Relaxed structures from a DFT study of SiH(NMe2)3 adsorbed on bare W(110)

They can include metastable forms and reference structures, such as a clean host or a free molecule. Learned potentials proposed many of the starting structures, and made any amorphous part.

A slab (C6H19N3SiW64), relaxed in r2SCAN+rVV10 with the first 32 atoms held:
93
Lattice="10.9511 0 0 -3.6504 10.3248 0 0 0 28" pbc="T T F"
W 0.913 1.291 5
W 3.65 1.291 5
W 6.388 1.291 5
W 9.126 1.291 5
W 0 3.872 5
W 2.738 3.872 5
W 5.476 3.872 5
W 8.213 3.872 5
W -0.913 6.453 5
W 1.825 6.453 5
W 4.563 6.453 5
W 7.301 6.453 5
W -1.825 9.034 5
W 0.913 9.034 5
W 3.65 9.034 5
W 6.388 9.034 5
W 0 0 7.235
W 2.738 0 7.235
W 5.476 0 7.235
W 8.213 0 7.235
W -0.913 2.581 7.235
W 1.825 2.581 7.235
W 4.563 2.581 7.235
W 7.301 2.581 7.235
W -1.825 5.162 7.235
W 0.913 5.162 7.235
W 3.65 5.162 7.235
W 6.388 5.162 7.235
W -2.738 7.744 7.235
W 0 7.744 7.235
W 2.738 7.744 7.235
W 5.476 7.744 7.235
W 0.929 1.276 9.488
W 3.651 1.29 9.47
W 6.391 1.29 9.47
W 9.139 1.281 9.48
W -0.001 3.873 9.466
W 2.737 3.876 9.473
W 5.476 3.871 9.479
W 8.215 3.869 9.47
W -0.927 6.465 9.48
W 1.825 6.453 9.467
W 4.559 6.452 9.473
W 7.301 6.452 9.47
W -1.844 9.047 9.496
W 0.896 9.044 9.481
W 3.649 9.035 9.466
W 6.407 9.024 9.488
W 5.49 0.01 11.618
W -0.916 2.611 11.617
W 1.837 2.612 11.604
W 4.575 2.585 11.623
W 7.305 2.579 11.644
W 9.122 5.146 11.617
W 0.918 5.17 11.633
W 3.649 5.164 11.645
W 6.389 5.152 11.625
W 0.016 7.732 11.598
W 2.732 7.737 11.633
W 5.451 7.723 11.604
W 4.533 10.319 11.616
W 2.753 0.019 11.794
W 10.946 0.002 11.759
W 8.201 7.723 11.795
N 10.604 0.236 14.001
N -2.643 7.639 14.061
Si -2.47 9.494 14.14
N -0.79 10.3 14.06
H 2.298 2.032 14.223
H 0.521 2.18 14.154
H -0.583 7.09 14.209
H 0.464 8.578 14.238
H 5.459 9.047 14.158
H 6.189 7.42 14.251
H 8.554 0.368 14.413
H 9.743 2.094 14.441
C -0.254 1.577 14.613
H -1.722 5.833 14.611
C 5.731 9.996 14.606
H 1.22 10.102 14.63
C 2.911 1.295 14.732
H 3.939 1.662 14.686
H 7.133 6.029 14.717
C -1.53 6.907 14.706
C 0.288 9.532 14.723
C 7.104 7.122 14.753
H -0.085 1.504 15.695
H -2.489 9.508 15.675
H 5.847 9.883 15.692
H 2.598 1.206 15.781
H -1.461 7.172 15.77
H 7.086 7.456 15.799
H 0.058 9.386 15.786

A slab (C6H19N3SiW64), relaxed in r2SCAN+rVV10 with the first 32 atoms held:
93
Lattice="10.9511 0 0 -3.6504 10.3248 0 0 0 28" pbc="T T F"
W 0.913 1.291 5
W 3.65 1.291 5
W 6.388 1.291 5
W 9.126 1.291 5
W 0 3.872 5
W 2.738 3.872 5
W 5.476 3.872 5
W 8.213 3.872 5
W -0.913 6.453 5
W 1.825 6.453 5
W 4.563 6.453 5
W 7.301 6.453 5
W -1.825 9.034 5
W 0.913 9.034 5
W 3.65 9.034 5
W 6.388 9.034 5
W 0 0 7.235
W 2.738 0 7.235
W 5.476 0 7.235
W 8.213 0 7.235
W -0.913 2.581 7.235
W 1.825 2.581 7.235
W 4.563 2.581 7.235
W 7.301 2.581 7.235
W -1.825 5.162 7.235
W 0.913 5.162 7.235
W 3.65 5.162 7.235
W 6.388 5.162 7.235
W -2.738 7.744 7.235
W 0 7.744 7.235
W 2.738 7.744 7.235
W 5.476 7.744 7.235
W 0.91 1.288 9.478
W 3.652 1.286 9.476
W 6.375 1.301 9.481
W 9.126 1.291 9.468
W -0.001 3.873 9.466
W 2.744 3.852 9.479
W 5.464 3.877 9.492
W 8.198 3.883 9.48
W 1.833 6.449 9.476
W -0.912 6.453 9.471
W 4.584 6.45 9.479
W 7.304 6.455 9.474
W -1.824 9.035 9.48
W 0.915 9.032 9.474
W 3.653 9.032 9.468
W 6.389 9.041 9.479
W 0.003 0.005 11.64
W 8.212 -0.001 11.634
W 1.813 2.561 11.631
W 7.315 2.572 11.608
W 10.031 2.591 11.629
W -1.806 5.176 11.622
W 0.896 5.178 11.637
W 0.008 7.738 11.645
W 2.733 7.742 11.638
W -2.727 7.753 11.626
W 5.466 7.753 11.619
W -0.909 10.319 11.631
W 1.826 10.304 11.627
W 3.666 5.157 11.711
W 4.592 2.539 11.785
W 6.418 5.165 11.781
H 2.184 4.308 12.717
Si 4.649 4.495 13.935
N 4.608 2.649 14.095
N 6.369 5.161 14.075
H 5.44 7.08 14.249
H 6.623 1.988 14.3
H 2.485 2.809 14.325
H 7.711 3.528 14.339
H 2.479 6.332 14.418
H 7.211 7.066 14.423
H 3.152 1.166 14.453
H 5.401 0.768 14.59
H 8.393 5.113 14.636
C 5.646 1.825 14.744
C 3.323 2.218 14.701
C 6.29 6.524 14.658
C 7.493 4.5 14.767
N 3.838 5.049 15.362
C 2.822 6.076 15.421
H 6.167 6.469 15.746
H 5.689 2.019 15.824
H 3.355 2.335 15.79
H 7.288 4.405 15.841
H 3.201 6.993 15.898
H 1.952 5.733 15.999
H 5.093 3.921 16.622
C 4.301 4.669 16.68
H 4.698 5.531 17.238
H 3.485 4.246 17.283

A slab (C6H19N3SiW64), relaxed in r2SCAN+rVV10 with the first 32 atoms held:
93
Lattice="10.9511 0 0 -3.6504 10.3248 0 0 0 28" pbc="T T F"
W 0.913 1.291 5
W 3.65 1.291 5
W 6.388 1.291 5
W 9.126 1.291 5
W 0 3.872 5
W 2.738 3.872 5
W 5.476 3.872 5
W 8.213 3.872 5
W -0.913 6.453 5
W 1.825 6.453 5
W 4.563 6.453 5
W 7.301 6.453 5
W -1.825 9.034 5
W 0.913 9.034 5
W 3.65 9.034 5
W 6.388 9.034 5
W 0 0 7.235
W 2.738 0 7.235
W 5.476 0 7.235
W 8.213 0 7.235
W -0.913 2.581 7.235
W 1.825 2.581 7.235
W 4.563 2.581 7.235
W 7.301 2.581 7.235
W -1.825 5.162 7.235
W 0.913 5.162 7.235
W 3.65 5.162 7.235
W 6.388 5.162 7.235
W -2.738 7.744 7.235
W 0 7.744 7.235
W 2.738 7.744 7.235
W 5.476 7.744 7.235
W 0.91 1.276 9.467
W 3.643 1.3 9.492
W 6.387 1.289 9.476
W 9.122 1.289 9.483
W 0.014 3.863 9.486
W 2.734 3.882 9.473
W 5.469 3.873 9.48
W 8.216 3.868 9.461
W -0.898 6.447 9.475
W 1.835 6.447 9.485
W 4.567 6.461 9.471
W 7.303 6.454 9.478
W -1.822 9.031 9.471
W 0.91 9.036 9.467
W 3.655 9.034 9.482
W 6.393 9.032 9.487
W 4.582 2.56 11.647
W 7.297 2.571 11.646
W 10.031 2.57 11.621
W 6.447 5.111 11.633
W 9.127 5.141 11.616
W -0.012 7.752 11.631
W 2.712 7.751 11.631
W -0.908 10.304 11.639
W 1.83 10.313 11.644
W 4.556 10.32 11.643
W 7.297 10.323 11.63
W 1.853 2.58 11.733
W 0.85 5.187 11.743
W 3.687 5.163 11.722
W -2.732 7.736 11.658
W 5.48 7.739 11.682
H 6.788 6.855 12.732
H 1.415 2.614 13.447
C 3.806 6.8 13.426
Si 2.367 4.087 13.806
H 4.754 7.256 13.797
H 3.013 7.465 13.837
N 3.749 5.416 13.908
N 0.806 5.046 14.051
H -0.305 3.223 14.216
H 5.852 5.389 14.179
H 2.845 1.351 14.54
H -1.24 4.713 14.454
H 1.505 7.016 14.471
C -0.276 4.226 14.641
H -0.233 6.793 14.575
C 4.938 5.066 14.699
H 4.995 3.988 14.83
C 0.736 6.324 14.783
N 2.683 3.293 15.31
C 2.953 1.882 15.486
H -0.128 4.136 15.725
H 4.904 5.56 15.675
H 3.977 1.714 15.851
H 0.814 6.157 15.864
H 2.259 1.442 16.214
H 2.642 5.091 16.4
C 2.754 4.019 16.56
H 3.717 3.856 17.065
H 1.966 3.691 17.252

A slab (C6H19N3SiW64), relaxed in rev-vdW-DF2 with the first 32 atoms held:
93
Lattice="10.9873 0 0 -3.6624 10.3589 0 0 0 28.0924" pbc="T T F"
W 0.916 1.295 5.016
W 3.662 1.295 5.016
W 6.409 1.295 5.016
W 9.156 1.295 5.016
W 0 3.885 5.016
W 2.747 3.885 5.016
W 5.494 3.885 5.016
W 8.24 3.885 5.016
W -0.916 6.474 5.016
W 1.831 6.474 5.016
W 4.578 6.474 5.016
W 7.325 6.474 5.016
W -1.831 9.064 5.016
W 0.916 9.064 5.016
W 3.662 9.064 5.016
W 6.409 9.064 5.016
W 0 0 7.259
W 2.747 0 7.259
W 5.494 0 7.259
W 8.24 0 7.259
W -0.916 2.59 7.259
W 1.831 2.59 7.259
W 4.578 2.59 7.259
W 7.325 2.59 7.259
W -1.831 5.179 7.259
W 0.916 5.179 7.259
W 3.662 5.179 7.259
W 6.409 5.179 7.259
W -2.747 7.77 7.259
W 0 7.77 7.259
W 2.747 7.77 7.259
W 5.494 7.77 7.259
W 0.932 1.279 9.517
W 3.662 1.294 9.5
W 6.412 1.295 9.498
W 9.171 1.284 9.506
W -0.001 3.888 9.492
W 2.746 3.888 9.501
W 5.493 3.884 9.506
W 8.241 3.882 9.497
W -0.932 6.487 9.508
W 1.831 6.474 9.495
W 4.574 6.474 9.5
W 7.326 6.475 9.5
W -1.85 9.079 9.524
W 0.899 9.075 9.506
W 3.661 9.063 9.492
W 6.43 9.053 9.518
W 5.51 0.011 11.646
W -0.919 2.621 11.641
W 1.845 2.619 11.64
W 5.465 7.748 11.64
W 0.012 7.758 11.631
W 4.553 10.351 11.645
W 4.589 2.592 11.662
W 7.328 2.588 11.677
W 0.918 5.187 11.666
W 3.658 5.18 11.678
W 6.407 5.164 11.656
W 9.149 5.161 11.653
W 2.74 7.763 11.665
W 0.004 0.007 11.801
W 2.761 0.019 11.831
W 8.224 7.746 11.825
N 10.665 0.286 14.051
N 8.255 7.65 14.099
N -0.744 10.25 14.101
H 0.724 2.149 14.196
H 6.112 7.609 14.21
H 0.375 8.42 14.176
H 5.38 9.252 14.201
Si -2.479 9.514 14.18
H 2.507 1.984 14.346
H -0.714 6.951 14.311
H 9.959 2.236 14.431
H 8.64 0.581 14.541
C -0.126 1.627 14.644
H 1.268 9.869 14.619
H -1.968 5.774 14.683
H 6.925 6.118 14.681
C 6.988 7.217 14.74
C 0.285 9.374 14.71
C 5.751 10.163 14.68
C 3.067 1.179 14.83
H 4.128 1.473 14.794
C -1.692 6.839 14.783
H 0.003 1.56 15.742
H -2.491 9.528 15.723
H 6.957 7.533 15.8
H 0.062 9.194 15.779
H 5.894 9.992 15.765
H 2.749 1.069 15.884
H -1.64 7.101 15.856

A slab (C6H19N3SiW64), relaxed in vdW-DF2 with the first 32 atoms held:
93
Lattice="11.2424 0 0 -3.7475 10.5994 0 0 0 28.7448" pbc="T T F"
W 0.937 1.325 5.133
W 3.747 1.325 5.133
W 6.558 1.325 5.133
W 9.369 1.325 5.133
W 0 3.975 5.133
W 2.811 3.975 5.133
W 5.622 3.975 5.133
W 8.431 3.975 5.133
W -0.937 6.625 5.133
W 1.873 6.625 5.133
W 4.684 6.625 5.133
W 7.495 6.625 5.133
W -1.874 9.274 5.133
W 0.937 9.274 5.133
W 3.747 9.274 5.133
W 6.558 9.274 5.133
W 0 0 7.428
W 2.811 0 7.428
W 5.622 0 7.428
W 8.431 0 7.428
W -0.937 2.65 7.428
W 1.873 2.65 7.428
W 4.684 2.65 7.428
W 7.495 2.65 7.428
W -1.874 5.299 7.428
W 0.937 5.299 7.428
W 3.747 5.299 7.428
W 6.558 5.299 7.428
W -2.811 7.95 7.428
W 0 7.95 7.428
W 2.811 7.95 7.428
W 5.622 7.95 7.428
W 0.954 1.304 9.748
W 3.747 1.322 9.727
W 6.56 1.327 9.719
W 9.385 1.313 9.729
W 0 3.977 9.713
W 2.81 3.977 9.723
W 5.621 3.975 9.729
W 8.431 3.973 9.719
W -0.955 6.637 9.73
W 1.876 6.623 9.718
W 4.682 6.625 9.723
W 7.497 6.626 9.727
W 0.919 9.287 9.73
W 3.745 9.274 9.713
W 6.583 9.265 9.748
W -1.895 9.289 9.765
W 5.636 0.015 11.921
W 7.498 2.648 11.948
W -0.937 2.676 11.909
W 1.885 2.681 11.913
W 4.697 2.656 11.935
W 0.94 5.304 11.939
W 6.557 5.286 11.936
W 9.361 5.28 11.919
W 0.019 7.937 11.896
W 2.808 7.946 11.939
W 5.597 7.927 11.913
W 4.658 10.591 11.908
W 3.744 5.302 11.953
W 2.826 0.018 12.117
W 8.421 7.929 12.118
W 7.493 10.597 12.097
N 10.957 0.182 14.524
N -2.691 7.874 14.539
N -0.84 10.543 14.539
H -0.613 7.297 14.647
H 2.377 2.029 14.717
H 0.561 2.158 14.667
H 6.418 7.619 14.749
H 0.444 8.813 14.68
H 5.674 9.277 14.653
Si -2.515 9.729 14.746
H 8.891 0.314 14.977
H 10.088 2.055 14.997
H -1.754 6.035 15.04
C -0.195 1.554 15.147
H 4.03 1.644 15.13
H 7.377 6.216 15.149
C 5.958 10.201 15.135
H 1.209 10.337 15.056
C 3 1.297 15.213
C -1.547 7.101 15.157
C 7.332 7.302 15.232
C 0.288 9.761 15.175
H 0.003 1.482 16.224
H -1.454 7.335 16.226
H 0.096 9.607 16.245
H 6.087 10.043 16.214
H 2.726 1.223 16.273
H 7.319 7.585 16.292
H -2.506 9.722 16.264

A slab (C6H19N3SiW64), relaxed in rev-vdW-DF2 with the first 32 atoms held:
93
Lattice="10.9873 0 0 -3.6624 10.3589 0 0 0 28.0924" pbc="T T F"
W 0.916 1.295 5.016
W 3.662 1.295 5.016
W 6.409 1.295 5.016
W 9.156 1.295 5.016
W 0 3.885 5.016
W 2.747 3.885 5.016
W 5.494 3.885 5.016
W 8.24 3.885 5.016
W -0.916 6.474 5.016
W 1.831 6.474 5.016
W 4.578 6.474 5.016
W 7.325 6.474 5.016
W -1.831 9.064 5.016
W 0.916 9.064 5.016
W 3.662 9.064 5.016
W 6.409 9.064 5.016
W 0 0 7.259
W 2.747 0 7.259
W 5.494 0 7.259
W 8.24 0 7.259
W -0.916 2.59 7.259
W 1.831 2.59 7.259
W 4.578 2.59 7.259
W 7.325 2.59 7.259
W -1.831 5.179 7.259
W 0.916 5.179 7.259
W 3.662 5.179 7.259
W 6.409 5.179 7.259
W -2.747 7.77 7.259
W 0 7.77 7.259
W 2.747 7.77 7.259
W 5.494 7.77 7.259
W 0.913 1.281 9.494
W 3.654 1.304 9.518
W 6.408 1.293 9.505
W 9.152 1.294 9.51
W 0.016 3.876 9.514
W 2.743 3.896 9.499
W 5.486 3.886 9.506
W 8.243 3.879 9.489
W -0.899 6.466 9.504
W 1.841 6.467 9.513
W 4.581 6.483 9.497
W 7.327 6.476 9.504
W -1.827 9.06 9.498
W 0.915 9.066 9.496
W 3.666 9.063 9.511
W 6.413 9.062 9.515
W 9.155 5.157 11.648
W 4.598 2.568 11.678
W 7.322 2.578 11.68
W 10.062 2.575 11.652
W 6.469 5.129 11.662
W -2.736 7.76 11.69
W -0.009 7.777 11.664
W 2.721 7.777 11.668
W 5.499 7.769 11.713
W -0.91 10.338 11.67
W 1.836 10.345 11.679
W 4.572 10.354 11.678
W 7.321 10.356 11.663
W 1.859 2.586 11.765
W 0.851 5.203 11.777
W 3.702 5.181 11.752
H 6.807 6.893 12.779
H 1.414 2.601 13.489
C 3.814 6.819 13.477
Si 2.379 4.09 13.849
H 4.771 7.28 13.841
N 3.772 5.425 13.945
H 3.017 7.48 13.907
N 0.803 5.053 14.097
H -0.306 3.216 14.242
H 5.884 5.399 14.217
H -1.252 4.711 14.501
H 1.487 7.043 14.506
H 2.882 1.351 14.556
C -0.278 4.222 14.683
C 4.962 5.072 14.74
H -0.255 6.792 14.651
C 0.732 6.332 14.837
H 5.021 3.985 14.869
N 2.7 3.289 15.362
C 2.958 1.869 15.522
H 4.927 5.568 15.726
H -0.129 4.119 15.774
H 3.977 1.689 15.922
H 0.838 6.163 15.924
H 2.233 1.412 16.223
H 2.65 5.087 16.471
C 2.765 4.005 16.622
H 3.733 3.838 17.134
H 1.968 3.667 17.313

A slab (C6H19N3SiW64), relaxed in vdW-DF2 with the first 32 atoms held:
93
Lattice="11.2424 0 0 -3.7475 10.5994 0 0 0 28.7448" pbc="T T F"
W 0.937 1.325 5.133
W 3.747 1.325 5.133
W 6.558 1.325 5.133
W 9.369 1.325 5.133
W 0 3.975 5.133
W 2.811 3.975 5.133
W 5.622 3.975 5.133
W 8.431 3.975 5.133
W -0.937 6.625 5.133
W 1.873 6.625 5.133
W 4.684 6.625 5.133
W 7.495 6.625 5.133
W -1.874 9.274 5.133
W 0.937 9.274 5.133
W 3.747 9.274 5.133
W 6.558 9.274 5.133
W 0 0 7.428
W 2.811 0 7.428
W 5.622 0 7.428
W 8.431 0 7.428
W -0.937 2.65 7.428
W 1.873 2.65 7.428
W 4.684 2.65 7.428
W 7.495 2.65 7.428
W -1.874 5.299 7.428
W 0.937 5.299 7.428
W 3.747 5.299 7.428
W 6.558 5.299 7.428
W -2.811 7.95 7.428
W 0 7.95 7.428
W 2.811 7.95 7.428
W 5.622 7.95 7.428
W 0.938 1.311 9.719
W 3.736 1.335 9.744
W 6.557 1.324 9.726
W 9.364 1.325 9.729
W 0.02 3.964 9.741
W 2.807 3.991 9.739
W 5.61 3.981 9.732
W 8.432 3.97 9.707
W -0.918 6.616 9.724
W 1.886 6.615 9.746
W 4.682 6.634 9.725
W 7.498 6.624 9.721
W -1.868 9.269 9.722
W 0.944 9.273 9.722
W 3.745 9.275 9.731
W 6.56 9.273 9.738
W 0.005 0.007 11.934
W 4.704 2.618 11.944
W 7.485 2.645 11.948
W 10.284 2.625 11.916
W 6.607 5.26 11.927
W 9.364 5.274 11.911
W -0.004 7.949 11.93
W 5.652 7.989 11.949
W -0.93 10.576 11.945
W 1.888 10.57 11.949
W 4.678 10.593 11.948
W -2.789 7.939 11.965
W 2.806 7.926 11.974
W 1.91 2.642 12.073
W 0.844 5.308 12.056
W 3.782 5.302 12.06
H 6.935 7.107 13.065
H 1.456 2.643 13.806
C 3.741 6.9 13.986
Si 2.39 4.132 14.254
N 3.796 5.447 14.314
H 4.69 7.348 14.298
N 0.797 5.088 14.503
H 2.956 7.44 14.519
H -0.271 3.215 14.69
H 5.896 5.533 14.685
H 1.249 7.175 14.771
H 2.851 1.332 14.948
H -1.252 4.67 14.933
C -0.274 4.216 15.114
C 4.997 5.112 15.145
H 5.12 4.034 15.211
C 0.692 6.386 15.255
H -0.356 6.695 15.263
N 2.713 3.284 15.759
C 2.922 1.836 15.909
H 4.89 5.535 16.149
H -0.115 4.134 16.197
H 3.916 1.626 16.33
H 1.028 6.275 16.293
H 2.171 1.402 16.585
H 2.694 5.054 16.935
C 2.782 3.974 17.055
H 3.733 3.77 17.567
H 1.972 3.64 17.72
